Relaxed surfaces of CrAs (P63/mmc)

Miller indices refer to the conventional cell with roughly a = 3.7 Å, c = 5.5 Å. A slab's termination, or an adsorbate's site, needn't be the most stable one. Unless it was free, the lattice is the bulk crystal's, which may come from another functional.

A (10-10) slab with NH2 added as an adsorbate (12 As, 12 Cr, 2 H and 1 N atoms), relaxed in r2SCAN with the first 14 atoms held:
27
Lattice="3.7575 5.4667 0 -3.7575 5.4667 0 0 0 22.9576" pbc="T T F"
As 0 4.1 5.962
As 0 9.566 5.962
Cr -1.879 2.768 7.013
Cr 1.879 2.768 7.013
Cr -1.879 5.431 7.012
Cr 1.879 5.431 7.012
As 0 1.366 8.007
As 0 6.833 8.007
As -1.879 4.1 9.144
As 1.879 4.1 9.144
Cr 0 0 10.229
Cr 0 2.733 10.229
Cr 0 5.467 10.229
Cr 0 8.2 10.229
As -1.879 6.836 11.275
As 1.879 6.831 11.275
As 0.024 4.1 12.411
As -0.025 9.567 12.411
Cr 1.878 5.55 13.408
Cr -1.879 8.116 13.408
Cr -1.879 2.758 13.494
Cr -1.879 5.442 13.494
As 0 1.367 14.497
As 0 6.833 14.497
N -1.879 4.1 14.978
H -2.699 4.1 15.575
H -1.06 4.1 15.575

A (10-10) slab (12 As and 12 Cr atoms), relaxed in r2SCAN with the first 14 atoms held:
24
Lattice="3.7575 5.4667 0 -3.7575 5.4667 0 0 0 22.9576" pbc="T T F"
As 0 4.1 5.962
As 0 9.566 5.962
Cr -1.879 2.768 7.013
Cr 1.879 2.768 7.013
Cr -1.879 5.431 7.012
Cr 1.879 5.431 7.012
As 0 1.366 8.007
As 0 6.833 8.007
As -1.879 4.1 9.144
As 1.879 4.1 9.144
Cr 0 0 10.229
Cr 0 2.733 10.229
Cr 0 5.467 10.229
Cr 0 8.2 10.229
As -1.879 6.839 11.255
As 1.879 6.828 11.255
As 0.002 4.1 12.439
As -0.002 9.567 12.439
Cr -1.879 5.501 13.414
Cr 1.878 5.514 13.404
Cr -1.879 8.153 13.404
Cr 1.878 8.165 13.414
As 0 1.367 14.471
As 0 6.833 14.471
